Relaxed structures: P-1 CaGe2O5(10-1) on R-3m Bi2GeTe4(0001)

2 cells of CaGe2O5(10-1) on 5 of Bi2GeTe4(0001), with [111] along [10-10]; the film is strained by +4.2% and −0.2% in the plane and −1.5% along its normal. The learned potential PET-MAD placed the film on the substrate, for up to three pairs of terminations. DFT then relaxed up to 6 Å on each side of the interface, with the rest of the substrate held and the rest of the film rigid, and the same atoms of each slab alone.

The interface (20 Bi, 16 Ca, 42 Ge, 80 O and 40 Te atoms), relaxed in r2SCAN+rVV10:
198
Lattice="0 7.5043 0 -10.8315 -3.7521 0 0 0 60.48" pbc="T T F"
Te -8.662 -2.5 7.62
Te -10.829 1.252 7.62
Te -6.496 1.252 7.62
Te -2.163 1.252 7.62
Te -4.33 5.005 7.62
Bi -10.826 -3.751 9.363
Bi -8.66 0.001 9.363
Bi -4.327 0.001 9.363
Bi -6.493 3.754 9.363
Bi -2.161 3.754 9.363
Te -10.829 -1.249 11.471
Te -6.497 -1.249 11.471
Te -8.663 2.503 11.471
Te -4.331 2.503 11.471
Te -2.164 6.255 11.471
Ge -8.665 -2.501 13.107
Ge -6.499 1.251 13.107
Ge -2.166 1.251 13.107
Ge -4.333 5.003 13.107
Ge 0 5.003 13.107
Te -8.665 0 14.755
Te -4.333 0 14.755
Te 0 0 14.755
Te -6.499 3.752 14.755
Te -2.166 3.752 14.755
Bi -6.499 -1.251 16.847
Bi -8.665 2.501 16.847
Bi -4.333 2.501 16.847
Bi 0 2.501 16.847
Bi -2.166 6.254 16.847
Te -8.665 -2.501 18.593
Te -6.499 1.251 18.593
Te -2.166 1.251 18.593
Te -4.333 5.003 18.593
Te 0 5.003 18.593
Te -8.665 0 21.714
Te -4.333 0 21.714
Te 0 0 21.714
Te -6.499 3.752 21.714
Te -2.166 3.752 21.714
Bi -6.499 -1.251 23.46
Bi -8.665 2.501 23.46
Bi -4.333 2.501 23.46
Bi 0 2.501 23.46
Bi -2.166 6.254 23.46
Te -8.665 -2.501 25.553
Te -6.499 1.251 25.553
Te -2.166 1.251 25.553
Te -4.333 5.003 25.553
Te 0 5.003 25.553
Ge -8.665 0 27.2
Ge -4.333 0 27.2
Ge 0 0 27.2
Ge -6.499 3.752 27.2
Ge -2.166 3.752 27.2
Te -6.516 -1.238 28.829
Te -8.623 2.535 28.844
Te -2.188 6.275 28.846
Te -10.807 -1.278 28.862
Te -4.342 2.541 28.858
Bi -8.618 -2.484 30.931
Bi -2.265 1.348 30.925
Bi -0.009 4.921 30.888
Bi -6.566 1.278 30.991
Bi -4.26 4.952 30.95
Te -0.048 -0.009 32.525
Te -8.689 0.024 32.71
Te -4.335 0.037 32.735
Te -6.469 3.734 32.729
Te -2.114 3.819 32.707
O -8.895 -1.943 35.196
O -6.121 -1.864 35.194
O -3.425 3.683 35.192
O -0.705 3.715 35.16
Ca -4.946 2.063 35.495
Ca -10.39 -3.541 35.626
Ge -7.465 -2.51 36.057
Ge -2.012 3.084 36.111
Ca -9.657 -0.168 36.36
Ca -4.248 5.44 36.377
O -8.419 3.531 36.638
O -3.042 1.671 36.657
O -5.727 3.643 36.839
O -0.389 1.854 36.87
O -5.026 0.174 37.19
O -10.44 2.043 37.19
O -2.361 -0.718 37.358
O -7.799 1.132 37.368
O -7.503 -1.563 37.636
O -2.086 4.083 37.645
Ge -6.623 -0.043 37.924
Ge -1.206 5.604 37.936
Ge -3.387 0.759 38.2
Ge -8.771 2.625 38.188
Ge -0.205 1.642 38.583
Ge -5.6 3.484 38.552
O -9.851 -3.376 38.952
O -4.433 2.224 39.009
O -10.229 -0.621 39.086
O -4.818 4.986 39.076
O -1.825 1.359 39.211
O -7.227 3.226 39.19
O -6.457 -0.207 39.662
O -3.698 -0.231 39.68
O -9.12 1.674 39.689
O -1.041 5.431 39.67
Ca -8.196 -2.058 39.981
Ca -2.791 3.576 39.996
Ge -5.005 -1.193 40.498
Ge -10.418 0.692 40.505
Ca -1.808 -0.308 41.023
Ca -7.224 1.568 41.023
O -6.318 -2.175 41.289
O -0.902 3.453 41.289
O -8.942 -0.216 41.362
O -3.526 5.412 41.362
O -2.762 1.832 41.813
O -8.177 3.708 41.813
O -5.228 0.126 41.965
O -0.083 1.02 41.983
O -10.644 2.002 41.965
O -5.498 2.896 41.983
Ge -4.385 1.608 42.454
Ge -9.8 3.484 42.454
Ge -1.181 2.476 42.782
Ge -6.596 4.352 42.782
Ge -8.809 -0.406 43.11
Ge -3.393 5.222 43.11
O -7.7 -1.698 43.584
O -2.548 -0.801 43.599
O -7.964 1.075 43.599
O -2.285 3.931 43.584
O -10.432 -0.632 43.75
O -5.016 4.996 43.75
O -4.253 1.416 44.203
O -9.669 3.292 44.203
O -1.464 1.502 44.276
O -6.88 3.378 44.276
Ca -5.971 -0.37 44.54
Ca -0.555 5.258 44.54
Ge -2.762 0.505 45.06
Ge -8.177 2.381 45.06
Ca -10.385 -2.376 45.578
Ca -4.97 3.252 45.578
O -4.063 -0.49 45.844
O -9.479 1.385 45.844
O -1.271 -0.408 45.916
O -6.687 1.468 45.916
O -0.507 3.516 46.368
O -5.923 5.392 46.368
O -8.659 -1.048 46.537
O -2.973 1.811 46.519
O -8.389 3.687 46.519
O -3.244 4.58 46.537
Ge -7.546 -2.336 47.009
Ge -2.13 3.292 47.009
Ge -4.342 -1.468 47.336
Ge -9.758 0.408 47.336
Ge -6.555 1.278 47.665
Ge -1.139 6.907 47.665
O -0.274 0.895 48.071
O -5.689 2.771 48.071
O -5.468 -0.003 48.185
O -0.052 5.625 48.185
O -2.764 -0.767 48.309
O -8.18 1.109 48.309
O -7.407 -2.525 48.737
O -1.992 3.103 48.737
O -9.956 -0.593 48.823
O -4.54 5.035 48.823
Ca -3.717 1.398 48.93
Ca -9.133 3.274 48.93
Ge -0.477 2.148 49.531
Ge -5.893 4.024 49.531
O -1.896 1.066 50.254
O -7.312 2.942 50.254
Ca -7.73 -0.673 50.412
Ca -2.315 4.955 50.412
O -10.018 -2.645 50.47
O -4.602 2.983 50.47
O -0.721 3.321 50.902
O -6.137 5.197 50.902
O -3.361 -0.705 51.532
O -8.777 1.172 51.532
Ge -2.407 0.77 51.912
Ge -7.823 2.646 51.912
Ge -5.024 -1.383 51.976
Ge -10.44 0.492 51.976
O -6.068 -0.059 52.103
O -0.652 5.57 52.103
Ge -10.176 -2.629 52.236
Ge -4.76 2.999 52.236
O -9.685 -0.982 52.721
O -3.466 1.919 52.732
O -8.882 3.795 52.732
O -4.27 4.646 52.721
O -0.944 0.782 52.88
O -6.359 2.658 52.88

The strained slab of P-1 CaGe2O5(10-1) alone (16 Ca, 32 Ge and 80 O atoms), relaxed in r2SCAN+rVV10:
128
Lattice="0 7.5043 0 -10.8315 -3.7521 0 0 0 32" pbc="T T F"
O -8.927 -1.908 7.129
O -3.511 3.72 7.129
O -6.122 -1.929 7.188
O -0.707 3.699 7.188
Ca -10.38 -3.518 7.574
Ca -4.964 2.11 7.574
Ge -7.518 -2.448 8.02
Ge -2.102 3.18 8.02
Ca -9.713 -0.202 8.428
Ca -4.297 5.426 8.428
O -3.022 1.706 8.639
O -8.437 3.582 8.639
O -0.295 1.749 8.894
O -5.711 3.624 8.894
O -5.039 0.203 9.178
O -10.455 2.079 9.178
O -2.384 -0.697 9.347
O -7.799 1.179 9.347
O -7.541 -1.51 9.606
O -2.126 4.119 9.606
Ge -6.638 -0.006 9.921
Ge -1.223 5.622 9.921
Ge -3.363 0.777 10.197
Ge -8.779 2.653 10.197
Ge -0.178 1.605 10.598
Ge -5.593 3.48 10.598
O -9.829 -3.404 11.033
O -4.413 2.224 11.033
O -10.235 -0.632 11.087
O -4.82 4.996 11.087
O -1.813 1.357 11.21
O -7.229 3.233 11.21
O -6.459 -0.199 11.654
O -3.693 -0.228 11.67
O -9.109 1.648 11.67
O -1.044 5.429 11.654
Ca -8.186 -2.043 11.993
Ca -2.77 3.585 11.993
Ge -4.998 -1.183 12.501
Ge -10.413 0.693 12.501
Ca -1.804 -0.302 13.023
Ca -7.22 1.574 13.023
O -6.313 -2.169 13.29
O -0.898 3.459 13.29
O -8.937 -0.21 13.362
O -3.521 5.418 13.362
O -2.757 1.838 13.814
O -8.173 3.714 13.814
O -5.223 0.132 13.965
O -0.078 1.026 13.983
O -10.639 2.009 13.965
O -5.494 2.902 13.983
Ge -4.38 1.614 14.455
Ge -9.796 3.49 14.455
Ge -1.176 2.482 14.782
Ge -6.592 4.358 14.782
Ge -8.805 -0.4 15.111
Ge -3.389 5.228 15.111
O -7.696 -1.691 15.585
O -2.543 -0.795 15.599
O -7.959 1.081 15.599
O -2.28 3.937 15.585
O -10.428 -0.625 15.75
O -5.012 5.003 15.75
O -4.249 1.422 16.203
O -9.664 3.299 16.203
O -1.459 1.509 16.276
O -6.875 3.385 16.276
Ca -5.966 -0.364 16.541
Ca -0.55 5.264 16.541
Ge -2.757 0.511 17.061
Ge -8.173 2.388 17.061
Ca -10.381 -2.37 17.578
Ca -4.965 3.259 17.578
O -4.059 -0.484 17.844
O -9.475 1.392 17.844
O -1.267 -0.402 17.917
O -6.682 1.474 17.917
O -0.502 3.523 18.368
O -5.918 5.399 18.368
O -8.655 -1.042 18.538
O -2.969 1.817 18.52
O -8.384 3.693 18.52
O -3.239 4.586 18.538
Ge -7.541 -2.33 19.009
Ge -2.126 3.298 19.009
Ge -4.337 -1.461 19.337
Ge -9.753 0.414 19.337
Ge -6.55 1.285 19.665
Ge -1.134 6.913 19.665
O -0.269 0.901 20.072
O -5.685 2.777 20.072
O -5.463 0.003 20.186
O -0.048 5.631 20.186
O -2.76 -0.761 20.309
O -8.175 1.115 20.309
O -7.403 -2.519 20.737
O -1.987 3.109 20.737
O -9.951 -0.587 20.824
O -4.536 5.041 20.824
Ca -3.713 1.404 20.93
Ca -9.128 3.28 20.93
Ge -0.472 2.155 21.532
Ge -5.888 4.031 21.532
O -1.892 1.072 22.254
O -7.307 2.948 22.254
Ca -7.726 -0.667 22.412
Ca -2.31 4.961 22.412
O -10.014 -2.639 22.471
O -4.598 2.989 22.471
O -0.716 3.327 22.902
O -6.132 5.203 22.902
O -3.356 -0.698 23.533
O -8.772 1.178 23.533
Ge -2.402 0.776 23.912
Ge -7.818 2.652 23.912
Ge -5.019 -1.377 23.976
Ge -10.435 0.499 23.976
O -6.063 -0.052 24.104
O -0.647 5.576 24.104
Ge -10.171 -2.623 24.237
Ge -4.756 3.005 24.237
O -9.681 -0.976 24.721
O -3.461 1.926 24.733
O -8.877 3.802 24.733
O -4.265 4.652 24.721
O -0.939 0.788 24.881
O -6.355 2.664 24.881

The interface (20 Bi, 16 Ca, 42 Ge, 80 O and 40 Te atoms), relaxed in r2SCAN+rVV10:
198
Lattice="0 7.5043 0 -10.8315 -3.7521 0 0 0 60.48" pbc="T T F"
Te -8.662 -2.5 7.759
Te -10.829 1.252 7.759
Te -6.496 1.252 7.759
Te -2.163 1.252 7.759
Te -4.33 5.005 7.759
Bi -10.826 -3.751 9.502
Bi -8.66 0.001 9.502
Bi -4.327 0.001 9.502
Bi -6.493 3.754 9.502
Bi -2.161 3.754 9.502
Te -10.829 -1.249 11.61
Te -6.497 -1.249 11.61
Te -8.663 2.503 11.61
Te -4.331 2.503 11.61
Te -2.164 6.255 11.61
Ge -8.665 -2.501 13.247
Ge -6.499 1.251 13.247
Ge -2.166 1.251 13.247
Ge -4.333 5.003 13.247
Ge 0 5.003 13.247
Te -8.665 0 14.894
Te -4.333 0 14.894
Te 0 0 14.894
Te -6.499 3.752 14.894
Te -2.166 3.752 14.894
Bi -6.499 -1.251 16.986
Bi -8.665 2.501 16.986
Bi -4.333 2.501 16.986
Bi 0 2.501 16.986
Bi -2.166 6.254 16.986
Te -8.665 -2.501 18.732
Te -6.499 1.251 18.732
Te -2.166 1.251 18.732
Te -4.333 5.003 18.732
Te 0 5.003 18.732
Te -8.665 0 21.854
Te -4.333 0 21.854
Te 0 0 21.854
Te -6.499 3.752 21.854
Te -2.166 3.752 21.854
Bi -6.499 -1.251 23.599
Bi -8.665 2.501 23.599
Bi -4.333 2.501 23.599
Bi 0 2.501 23.599
Bi -2.166 6.254 23.599
Te -8.665 -2.501 25.692
Te -6.499 1.251 25.692
Te -2.166 1.251 25.692
Te -4.333 5.003 25.692
Te 0 5.003 25.692
Ge -8.665 0 27.339
Ge -4.333 0 27.339
Ge 0 0 27.339
Ge -6.499 3.752 27.339
Ge -2.166 3.752 27.339
Te -8.697 2.506 28.904
Te -2.196 6.288 28.948
Te -6.527 -1.327 29.029
Te -10.813 -1.167 29.024
Te -4.208 2.494 29.007
Bi -6.491 1.411 30.938
Bi -4.56 5.095 31.03
Bi -0.066 4.925 31.086
Bi -8.651 -2.569 31.207
Bi -2.119 1.266 31.329
Te -8.64 0.014 32.581
Te -4.442 0.111 32.73
Te -6.506 3.692 32.933
Te -2.143 3.786 33.095
Te -10.79 -3.725 33.226
O -0.964 3.299 34.546
O -4.634 5.825 35.021
O -7.206 -0.44 35.115
O -9.697 1.024 35.106
O -2.02 5.581 35.186
O -7.189 4.259 35.36
Ge -6.261 -1.838 35.676
Ge -5.36 2.038 35.794
Ge -0.572 4.666 35.797
Ge -8.277 0.602 36.04
Ge -3.363 -0.878 36.062
Ge -0.294 0.23 36.065
O -2.022 0.528 36.12
O -4.439 0.556 36.596
O -7.111 1.756 36.693
O -10.006 -2.412 36.799
O -4.588 3.286 36.923
O -0.065 6.182 36.869
O -0.779 3.626 37.245
O -6.168 -1.877 37.446
O -8.839 -0.083 37.54
Ca -7.93 3.794 37.598
O -3.395 5.705 37.574
Ca -2.81 1.952 37.752
Ge -10.239 -1.065 38.223
Ge -4.771 4.607 38.258
Ca -1.498 5.415 38.834
Ca -6.93 -0.181 38.876
O -0.741 1.745 38.997
O -8.748 -1.979 39.098
O -6.115 3.647 39.062
O -3.27 3.741 39.119
O -2.501 0.079 39.528
O -7.931 1.949 39.533
O -10.416 0.292 39.676
O -5.214 1.178 39.726
O -4.995 -1.601 39.755
O -10.672 3.05 39.764
Ge -4.12 -0.131 40.192
Ge -9.551 1.763 40.191
Ge -0.964 0.753 40.517
Ge -6.38 2.63 40.517
Ge -8.593 -2.129 40.845
Ge -3.177 3.5 40.845
O -7.747 -0.647 41.334
O -2.068 2.208 41.319
O -7.484 4.084 41.319
O -2.331 4.981 41.334
O -10.215 -2.354 41.485
O -4.8 3.274 41.485
O -4.037 -0.306 41.938
O -9.452 1.57 41.938
O -1.247 -0.22 42.01
O -6.663 1.656 42.01
Ca -0.338 3.535 42.275
Ca -5.754 5.411 42.275
Ge -7.961 0.659 42.795
Ge -2.545 6.287 42.795
Ca -4.753 1.53 43.313
Ca -10.168 3.406 43.313
O -9.262 -0.337 43.579
O -3.847 5.291 43.579
O -6.47 -0.255 43.651
O -1.055 5.374 43.651
O -0.29 1.794 44.103
O -5.706 3.67 44.103
O -8.443 -2.771 44.272
O -2.756 0.088 44.254
O -8.172 1.964 44.254
O -3.027 2.857 44.272
Ge -1.913 1.57 44.744
Ge -7.329 3.446 44.744
Ge -9.541 -1.314 45.071
Ge -4.125 4.314 45.071
Ge -6.338 -0.444 45.4
Ge -0.922 5.184 45.4
O -5.229 -1.736 45.874
O -10.645 0.14 45.874
O -5.492 1.037 45.888
O -0.077 6.665 45.888
O -7.961 -0.67 46.039
O -2.545 4.958 46.039
O -1.782 1.378 46.492
O -7.198 3.254 46.492
O -9.824 -2.288 46.565
O -4.409 3.34 46.565
Ca -3.499 -0.408 46.83
Ca -8.915 1.467 46.83
Ge -0.29 0.467 47.35
Ge -5.706 2.343 47.35
Ca -7.931 -2.421 47.861
Ca -2.515 3.208 47.861
O -1.601 -0.486 48.178
O -7.017 1.39 48.178
O -4.252 1.367 48.198
O -9.668 3.242 48.198
O -8.891 -0.2 48.643
O -3.475 5.428 48.643
O -6.279 -1.06 48.822
O -0.479 1.793 48.759
O -5.894 3.669 48.759
O -0.863 4.568 48.822
Ge -10.527 -0.453 49.255
Ge -5.111 5.175 49.255
Ge -7.344 0.391 49.657
Ge -1.928 6.019 49.657
Ge -4.071 1.178 49.933
Ge -9.486 3.054 49.933
O -8.573 -2.953 50.246
O -3.157 2.675 50.246
O -2.928 -0.021 50.515
O -8.344 1.855 50.515
O -5.673 0.974 50.671
O -0.258 6.602 50.671
O -10.4 -0.611 50.96
O -4.984 5.017 50.96
O -7.679 -0.541 51.215
O -2.264 5.087 51.215
Ca -1.01 1.358 51.452
Ca -6.426 3.234 51.452
Ge -8.619 -2.01 51.835
Ge -3.203 3.618 51.835
Ca -5.728 -0.95 52.261
Ca -0.313 4.678 52.261
O -10.009 -2.558 52.66
O -4.593 3.07 52.66
O -1.789 3.084 52.731
O -7.205 4.96 52.731

The strained slab of P-1 CaGe2O5(10-1) alone (16 Ca, 32 Ge and 80 O atoms), relaxed in r2SCAN+rVV10:
128
Lattice="0 7.5043 0 -10.8315 -3.7521 0 0 0 32" pbc="T T F"
O -5.121 1.95 6.868
O -4.416 -1.323 7.264
O -9.786 0.566 7.262
O -6.765 4.447 7.301
O -7.127 -0.326 7.444
O -0.944 2.204 7.477
O -1.985 4.708 7.467
Ge -6.035 -1.593 7.928
Ca -3.232 2.264 7.862
Ge -6.063 2.928 7.867
Ge -0.484 3.885 7.984
O -2.21 0.17 8.231
Ge -2.939 6.046 8.203
Ge -8.343 0.599 8.274
Ge -0.422 0.712 8.459
O -7.554 2.179 8.561
O -10.577 2.921 8.719
O -4.8 3.468 9.059
O -9.906 -2.09 9.172
O -6.013 -1.696 9.676
O -0.575 3.865 9.72
O -3.329 5.648 9.836
O -8.742 0.16 9.911
Ca -8.664 3.592 10.101
Ge -10.168 -0.978 10.635
Ge -4.796 4.593 10.593
Ca -1.537 5.365 11.232
Ca -6.903 -0.273 11.277
O -0.614 1.667 11.289
O -6.185 3.662 11.316
O -8.661 -1.926 11.396
O -3.328 3.724 11.398
O -7.875 1.887 11.836
O -2.409 -0.051 11.885
O -10.501 3.003 11.925
O -4.948 -1.585 12.034
O -5.221 1.15 12.021
O -10.364 0.211 12.108
Ge -4.058 -0.101 12.47
Ge -9.485 1.699 12.498
Ge -0.946 0.745 12.802
Ge -6.362 2.621 12.802
Ge -8.575 -2.137 13.13
Ge -3.159 3.491 13.13
O -7.729 -0.656 13.619
O -2.05 2.2 13.604
O -7.466 4.076 13.604
O -2.314 4.972 13.619
O -10.198 -2.363 13.77
O -4.782 3.265 13.77
O -4.019 -0.315 14.223
O -9.435 1.561 14.223
O -1.23 -0.228 14.296
O -6.645 1.648 14.296
Ca -0.321 3.527 14.561
Ca -5.736 5.403 14.561
Ge -7.943 0.65 15.081
Ge -2.527 6.279 15.081
Ca -4.735 1.521 15.598
Ca -10.151 3.397 15.598
O -9.245 -0.345 15.864
O -6.453 -0.263 15.937
O -3.829 5.283 15.864
O -1.037 5.365 15.937
O -0.273 1.785 16.388
O -5.688 3.662 16.388
O -2.739 0.08 16.54
O -8.155 1.956 16.54
O -8.425 -2.779 16.558
O -3.009 2.849 16.558
Ge -1.896 1.561 17.029
Ge -7.311 3.437 17.029
Ge -9.523 -1.323 17.357
Ge -4.107 4.306 17.357
Ge -6.32 -0.453 17.685
Ge -0.905 5.176 17.685
O -5.212 -1.744 18.159
O -10.627 0.132 18.159
O -5.475 1.028 18.174
O -0.059 6.657 18.174
O -7.943 -0.678 18.325
O -2.527 4.95 18.325
O -1.764 1.37 18.778
O -7.18 3.246 18.778
O -9.806 -2.296 18.851
O -4.391 3.332 18.851
Ca -3.482 -0.417 19.116
Ca -8.897 1.459 19.116
Ge -0.273 0.459 19.636
Ge -5.688 2.335 19.636
Ca -7.913 -2.429 20.147
Ca -2.498 3.199 20.147
O -1.584 -0.494 20.464
O -7 1.382 20.464
O -4.235 1.358 20.484
O -9.65 3.234 20.484
O -8.873 -0.209 20.929
O -3.458 5.42 20.929
O -0.461 1.784 21.044
O -5.877 3.66 21.044
O -6.261 -1.068 21.107
O -0.846 4.56 21.107
Ge -10.509 -0.461 21.541
Ge -5.093 5.167 21.541
Ge -7.326 0.383 21.943
Ge -1.91 6.011 21.943
Ge -4.053 1.169 22.218
Ge -9.469 3.045 22.218
O -8.555 -2.962 22.531
O -3.139 2.666 22.531
O -2.91 -0.03 22.8
O -8.326 1.846 22.8
O -5.656 0.966 22.957
O -0.24 6.594 22.957
O -10.382 -0.619 23.245
O -4.966 5.009 23.245
O -7.662 -0.55 23.5
O -2.246 5.078 23.5
Ca -0.992 1.349 23.737
Ca -6.408 3.226 23.737
Ge -8.601 -2.018 24.12
Ge -3.185 3.61 24.12
Ca -5.711 -0.958 24.547
Ca -0.295 4.67 24.547
O -9.991 -2.567 24.946
O -4.575 3.062 24.946
O -1.771 3.076 25.016
O -7.187 4.952 25.016
